Relaxed surfaces of Mn4Al7 (I4/mmm)

Miller indices refer to the conventional cell with roughly a = 2.8 Å, c = 41.1 Å. A slab's termination, or an adsorbate's site, needn't be the most stable one. Unless it was free, the lattice is the bulk crystal's, which may come from another functional.

A (001) slab (14 Al and 8 Mn atoms, net moment 0.3 μB), relaxed in r2SCAN:
22
Lattice="2.7783 0 0 0 2.7783 0 0 0 53.2573" pbc="T T F"
Al 1.389 1.389 7.013
Al 0 0 9.121
Mn 1.389 1.389 10.939
Al 0 0 12.739
Mn 1.389 1.389 14.528
Al 0 0 16.332
Mn 1.389 1.389 18.13
Al 0 0 19.924
Mn 1.389 1.389 21.71
Al 0 0 23.492
Al 1.389 1.389 25.581
Al 0 0 27.677
Al 1.389 1.389 29.765
Mn 0 0 31.548
Al 1.389 1.389 33.333
Mn 0 0 35.127
Al 1.389 1.389 36.925
Mn 0 0 38.729
Al 1.389 1.389 40.518
Mn 0 0 42.318
Al 1.389 1.389 44.136
Al 0 0 46.244

A (001) slab with H added as an adsorbate (70 Al, 1 H and 40 Mn atoms, net moment 1.2 μB), relaxed in r2SCAN with the first 55 atoms held:
111
Lattice="2.7783 5.5565 0 -5.5565 2.7783 0 0 0 53.2573" pbc="T T F"
Al -1.389 1.389 5.763
Al -4.167 4.167 5.763
Al -1.389 4.167 5.763
Al 1.389 4.167 5.763
Al -1.389 6.946 5.763
Al 0 0 7.871
Al -2.778 2.778 7.871
Al 0 2.778 7.871
Al -2.778 5.557 7.871
Al 0 5.557 7.871
Mn -1.389 1.389 9.689
Mn -4.167 4.167 9.689
Mn -1.389 4.167 9.689
Mn 1.389 4.167 9.689
Mn -1.389 6.946 9.689
Al 0 0 11.489
Al -2.778 2.778 11.489
Al 0 2.778 11.489
Al -2.778 5.557 11.489
Al 0 5.557 11.489
Mn -1.389 1.389 13.278
Mn -4.167 4.167 13.278
Mn -1.389 4.167 13.278
Mn 1.389 4.167 13.278
Mn -1.389 6.946 13.278
Al 0 0 15.082
Al -2.778 2.778 15.082
Al 0 2.778 15.082
Al -2.778 5.557 15.082
Al 0 5.557 15.082
Mn -1.389 1.389 16.88
Mn -4.167 4.167 16.88
Mn -1.389 4.167 16.88
Mn 1.389 4.167 16.88
Mn -1.389 6.946 16.88
Al 0 0 18.674
Al -2.778 2.778 18.674
Al 0 2.778 18.674
Al -2.778 5.557 18.674
Al 0 5.557 18.674
Mn -1.389 1.389 20.46
Mn -4.167 4.167 20.46
Mn -1.389 4.167 20.46
Mn 1.389 4.167 20.46
Mn -1.389 6.946 20.46
Al 0 0 22.242
Al -2.778 2.778 22.242
Al 0 2.778 22.242
Al -2.778 5.557 22.242
Al 0 5.557 22.242
Al -1.389 1.389 24.331
Al -4.167 4.167 24.331
Al -1.389 4.167 24.331
Al 1.389 4.167 24.331
Al -1.389 6.946 24.331
Al 0 0 26.401
Al -2.778 2.778 26.401
Al 0 2.778 26.4
Al -2.778 5.557 26.4
Al 0 5.557 26.4
Al -1.389 1.389 28.475
Al -4.167 4.167 28.475
Al -1.389 4.167 28.475
Al 1.389 4.167 28.475
Al -1.389 6.946 28.475
Mn 0 0 30.265
Mn -2.778 2.778 30.265
Mn 0 2.778 30.265
Mn -2.778 5.557 30.266
Mn 0 5.557 30.265
Al -1.389 1.389 32.055
Al -4.167 4.167 32.055
Al -1.389 4.167 32.055
Al 1.389 4.168 32.055
Al -1.389 6.946 32.055
Mn -0.001 0 33.848
Mn -2.778 2.778 33.848
Mn -2.778 5.557 33.849
Mn 0 2.778 33.85
Mn 0 5.557 33.85
Al -1.389 1.389 35.648
Al -4.169 4.165 35.647
Al -1.389 4.166 35.645
Al 1.389 4.169 35.645
Al -1.388 6.948 35.647
Mn 0.003 2.779 37.445
Mn -2.778 5.557 37.433
Mn -0.003 5.556 37.445
Mn -2.776 2.78 37.45
Mn 2.776 5.555 37.45
Al -1.389 1.389 39.229
Al -4.166 4.17 39.226
Al -1.388 4.17 39.229
Al 1.388 4.165 39.229
Al -1.39 6.943 39.226
Mn -2.78 2.784 41.01
Mn 0 2.772 41.032
Mn 0 5.563 41.032
Mn -2.777 8.33 41.01
Mn -2.778 5.557 41.059
Al -1.389 1.389 42.806
Al -4.172 4.148 42.847
Al -1.38 4.162 42.819
Al 1.38 4.173 42.819
Al -1.384 6.965 42.847
Al 0 0.006 44.933
Al -2.778 2.772 44.933
Al -0.023 2.793 44.93
Al 0.023 5.542 44.93
Al -2.778 5.557 44.898
H -4.167 2.778 46.03

A (001) slab with H added as an adsorbate (70 Al, 1 H and 40 Mn atoms, net moment 1.1 μB), relaxed in r2SCAN with the first 55 atoms held:
111
Lattice="2.7783 5.5565 0 -5.5565 2.7783 0 0 0 53.2573" pbc="T T F"
Al -1.389 1.389 5.763
Al -4.167 4.167 5.763
Al -1.389 4.167 5.763
Al 1.389 4.167 5.763
Al -1.389 6.946 5.763
Al 0 0 7.871
Al -2.778 2.778 7.871
Al 0 2.778 7.871
Al -2.778 5.557 7.871
Al 0 5.557 7.871
Mn -1.389 1.389 9.689
Mn -4.167 4.167 9.689
Mn -1.389 4.167 9.689
Mn 1.389 4.167 9.689
Mn -1.389 6.946 9.689
Al 0 0 11.489
Al -2.778 2.778 11.489
Al 0 2.778 11.489
Al -2.778 5.557 11.489
Al 0 5.557 11.489
Mn -1.389 1.389 13.278
Mn -4.167 4.167 13.278
Mn -1.389 4.167 13.278
Mn 1.389 4.167 13.278
Mn -1.389 6.946 13.278
Al 0 0 15.082
Al -2.778 2.778 15.082
Al 0 2.778 15.082
Al -2.778 5.557 15.082
Al 0 5.557 15.082
Mn -1.389 1.389 16.88
Mn -4.167 4.167 16.88
Mn -1.389 4.167 16.88
Mn 1.389 4.167 16.88
Mn -1.389 6.946 16.88
Al 0 0 18.674
Al -2.778 2.778 18.674
Al 0 2.778 18.674
Al -2.778 5.557 18.674
Al 0 5.557 18.674
Mn -1.389 1.389 20.46
Mn -4.167 4.167 20.46
Mn -1.389 4.167 20.46
Mn 1.389 4.167 20.46
Mn -1.389 6.946 20.46
Al 0 0 22.242
Al -2.778 2.778 22.242
Al 0 2.778 22.242
Al -2.778 5.557 22.242
Al 0 5.557 22.242
Al -1.389 1.389 24.331
Al -4.167 4.167 24.331
Al -1.389 4.167 24.331
Al 1.389 4.167 24.331
Al -1.389 6.946 24.331
Al 0 0 26.4
Al -2.778 2.778 26.4
Al 0 2.778 26.4
Al -2.778 5.557 26.4
Al 0 5.557 26.4
Al -1.389 1.389 28.475
Al -4.167 4.167 28.475
Al -1.389 4.167 28.475
Al 1.389 4.167 28.475
Al -1.389 6.946 28.475
Mn 0 0 30.264
Mn -2.779 2.778 30.265
Mn 0 2.778 30.265
Mn -2.778 5.557 30.265
Mn 0 5.557 30.265
Al -1.389 1.389 32.054
Al -4.167 4.167 32.054
Al -1.389 4.167 32.055
Al 1.389 4.168 32.054
Al -1.389 6.945 32.054
Mn 0 0 33.846
Mn -2.778 2.779 33.848
Mn 0 2.778 33.848
Mn -2.778 5.557 33.848
Mn 0 5.556 33.848
Al -1.389 1.388 35.644
Al -4.168 4.167 35.644
Al -1.389 4.167 35.644
Al 1.39 4.168 35.644
Al -1.39 6.947 35.644
Mn 0 0 37.45
Mn -2.778 2.779 37.441
Mn -0.001 2.779 37.441
Mn -2.777 5.556 37.441
Mn -0.001 5.555 37.441
Al -1.392 1.391 39.226
Al -4.166 4.171 39.226
Al -1.389 4.167 39.226
Al 1.388 4.164 39.226
Al -1.386 6.944 39.226
Mn 0 0 41.012
Mn -2.786 2.782 41.026
Mn -0.004 2.77 41.026
Mn -2.775 5.565 41.026
Mn 0.008 5.553 41.026
Al -1.384 1.384 42.818
Al -4.173 4.162 42.818
Al -1.389 4.167 42.802
Al 1.394 4.172 42.818
Al -1.394 6.951 42.818
Al 0 0 44.814
Al -2.667 2.738 44.915
Al 0.04 2.889 44.915
Al -2.818 5.445 44.915
Al -0.111 5.597 44.915
H 0 0 46.415

A (001) slab with N added as an adsorbate (70 Al, 40 Mn and 1 N atoms, net moment 0.5 μB), relaxed in r2SCAN with the first 55 atoms held:
111
Lattice="2.7783 5.5565 0 -5.5565 2.7783 0 0 0 53.2573" pbc="T T F"
Al -1.389 1.389 5.763
Al -4.167 4.167 5.763
Al -1.389 4.167 5.763
Al 1.389 4.167 5.763
Al -1.389 6.946 5.763
Al 0 0 7.871
Al -2.778 2.778 7.871
Al 0 2.778 7.871
Al -2.778 5.557 7.871
Al 0 5.557 7.871
Mn -1.389 1.389 9.689
Mn -4.167 4.167 9.689
Mn -1.389 4.167 9.689
Mn 1.389 4.167 9.689
Mn -1.389 6.946 9.689
Al 0 0 11.489
Al -2.778 2.778 11.489
Al 0 2.778 11.489
Al -2.778 5.557 11.489
Al 0 5.557 11.489
Mn -1.389 1.389 13.278
Mn -4.167 4.167 13.278
Mn -1.389 4.167 13.278
Mn 1.389 4.167 13.278
Mn -1.389 6.946 13.278
Al 0 0 15.082
Al -2.778 2.778 15.082
Al 0 2.778 15.082
Al -2.778 5.557 15.082
Al 0 5.557 15.082
Mn -1.389 1.389 16.88
Mn -4.167 4.167 16.88
Mn -1.389 4.167 16.88
Mn 1.389 4.167 16.88
Mn -1.389 6.946 16.88
Al 0 0 18.674
Al -2.778 2.778 18.674
Al 0 2.778 18.674
Al -2.778 5.557 18.674
Al 0 5.557 18.674
Mn -1.389 1.389 20.46
Mn -4.167 4.167 20.46
Mn -1.389 4.167 20.46
Mn 1.389 4.167 20.46
Mn -1.389 6.946 20.46
Al 0 0 22.242
Al -2.778 2.778 22.242
Al 0 2.778 22.242
Al -2.778 5.557 22.242
Al 0 5.557 22.242
Al -1.389 1.389 24.331
Al -4.167 4.167 24.331
Al -1.389 4.167 24.331
Al 1.389 4.167 24.331
Al -1.389 6.946 24.331
Al 0 0 26.4
Al -2.778 2.778 26.401
Al 0 2.778 26.4
Al -2.778 5.557 26.4
Al 0 5.556 26.4
Al -1.389 1.389 28.475
Al -4.168 4.167 28.475
Al -1.389 4.168 28.475
Al 1.389 4.167 28.475
Al -1.389 6.946 28.475
Mn 0 0 30.265
Mn -2.778 2.778 30.263
Mn 0 2.778 30.265
Mn -2.778 5.557 30.265
Mn 0 5.556 30.265
Al -1.39 1.389 32.052
Al -4.167 4.167 32.052
Al -1.389 4.167 32.052
Al 1.389 4.167 32.053
Al -1.389 6.946 32.052
Mn 0 0.001 33.847
Mn -2.778 2.778 33.849
Mn 0 2.778 33.847
Mn -2.778 5.556 33.847
Mn -0.001 5.557 33.847
Al -1.39 1.39 35.644
Al -4.167 4.167 35.644
Al -1.39 4.167 35.644
Al 1.389 4.167 35.641
Al -1.388 6.946 35.644
Mn -0.002 0.002 37.439
Mn 0.002 2.777 37.439
Mn -2.777 5.559 37.439
Mn -0.002 5.554 37.439
Mn -2.778 2.778 37.453
Al -1.388 1.387 39.226
Al -4.169 4.17 39.226
Al -1.387 4.169 39.226
Al 1.389 4.167 39.223
Al -1.392 6.944 39.226
Mn -2.778 2.778 40.979
Mn 0.002 2.779 41.022
Mn -2.779 5.559 41.022
Mn 0.001 5.554 41.022
Mn 2.776 5.556 41.022
Al -1.403 1.408 42.755
Al -4.153 4.148 42.755
Al -1.408 4.153 42.755
Al 1.389 4.167 42.773
Al -1.37 6.96 42.755
N 1.389 4.167 44.834
Al -0.035 2.731 44.871
Al -5.521 2.826 44.871
Al -2.731 5.521 44.871
Al -0.048 5.592 44.871
Al -2.778 2.778 45.005

A (001) slab (70 Al and 40 Mn atoms, net moment 1.4 μB), relaxed in r2SCAN with the first 55 atoms held:
110
Lattice="2.7783 5.5565 0 -5.5565 2.7783 0 0 0 53.2573" pbc="T T F"
Al -1.389 1.389 5.763
Al -4.167 4.167 5.763
Al -1.389 4.167 5.763
Al 1.389 4.167 5.763
Al -1.389 6.946 5.763
Al 0 0 7.871
Al -2.778 2.778 7.871
Al 0 2.778 7.871
Al -2.778 5.557 7.871
Al 0 5.557 7.871
Mn -1.389 1.389 9.689
Mn -4.167 4.167 9.689
Mn -1.389 4.167 9.689
Mn 1.389 4.167 9.689
Mn -1.389 6.946 9.689
Al 0 0 11.489
Al -2.778 2.778 11.489
Al 0 2.778 11.489
Al -2.778 5.557 11.489
Al 0 5.557 11.489
Mn -1.389 1.389 13.278
Mn -4.167 4.167 13.278
Mn -1.389 4.167 13.278
Mn 1.389 4.167 13.278
Mn -1.389 6.946 13.278
Al 0 0 15.082
Al -2.778 2.778 15.082
Al 0 2.778 15.082
Al -2.778 5.557 15.082
Al 0 5.557 15.082
Mn -1.389 1.389 16.88
Mn -4.167 4.167 16.88
Mn -1.389 4.167 16.88
Mn 1.389 4.167 16.88
Mn -1.389 6.946 16.88
Al 0 0 18.674
Al -2.778 2.778 18.674
Al 0 2.778 18.674
Al -2.778 5.557 18.674
Al 0 5.557 18.674
Mn -1.389 1.389 20.46
Mn -4.167 4.167 20.46
Mn -1.389 4.167 20.46
Mn 1.389 4.167 20.46
Mn -1.389 6.946 20.46
Al 0 0 22.242
Al -2.778 2.778 22.242
Al 0 2.778 22.242
Al -2.778 5.557 22.242
Al 0 5.557 22.242
Al -1.389 1.389 24.331
Al -4.167 4.167 24.331
Al -1.389 4.167 24.331
Al 1.389 4.167 24.331
Al -1.389 6.946 24.331
Al 0 0 26.401
Al -2.778 2.778 26.401
Al 0 2.778 26.401
Al -2.778 5.557 26.401
Al 0 5.557 26.401
Al -1.389 1.389 28.476
Al -4.167 4.167 28.476
Al -1.389 4.167 28.476
Al 1.389 4.167 28.476
Al -1.389 6.946 28.476
Mn 0 0 30.268
Mn -2.778 2.778 30.267
Mn 0 2.778 30.268
Mn -2.778 5.557 30.268
Mn 0 5.557 30.268
Al -1.389 1.389 32.06
Al -4.167 4.167 32.06
Al -1.389 4.167 32.06
Al 1.389 4.167 32.06
Al -1.389 6.946 32.06
Mn 0 0 33.856
Mn -2.778 2.778 33.857
Mn 0 2.778 33.856
Mn -2.778 5.557 33.856
Mn 0 5.557 33.856
Al -1.389 1.389 35.655
Al -4.168 4.168 35.655
Al -1.389 4.168 35.655
Al 1.389 4.167 35.655
Al -1.389 6.945 35.655
Mn 0 0 37.458
Mn -2.778 2.778 37.456
Mn 0 2.778 37.458
Mn -2.778 5.557 37.458
Mn 0 5.557 37.458
Al -1.39 1.389 39.246
Al -4.167 4.167 39.246
Al -1.389 4.167 39.246
Al 1.389 4.167 39.247
Al -1.389 6.946 39.246
Mn 0 0 41.055
Mn -2.778 2.778 41.056
Mn 0 2.778 41.055
Mn -2.778 5.557 41.055
Mn 0 5.556 41.055
Al -1.389 1.389 42.867
Al -4.167 4.168 42.867
Al -1.389 4.167 42.867
Al 1.389 4.167 42.866
Al -1.389 6.946 42.867
Al -0.001 0 44.984
Al -2.778 2.778 44.984
Al 0.001 2.778 44.984
Al -2.778 5.557 44.984
Al 0 5.556 44.984
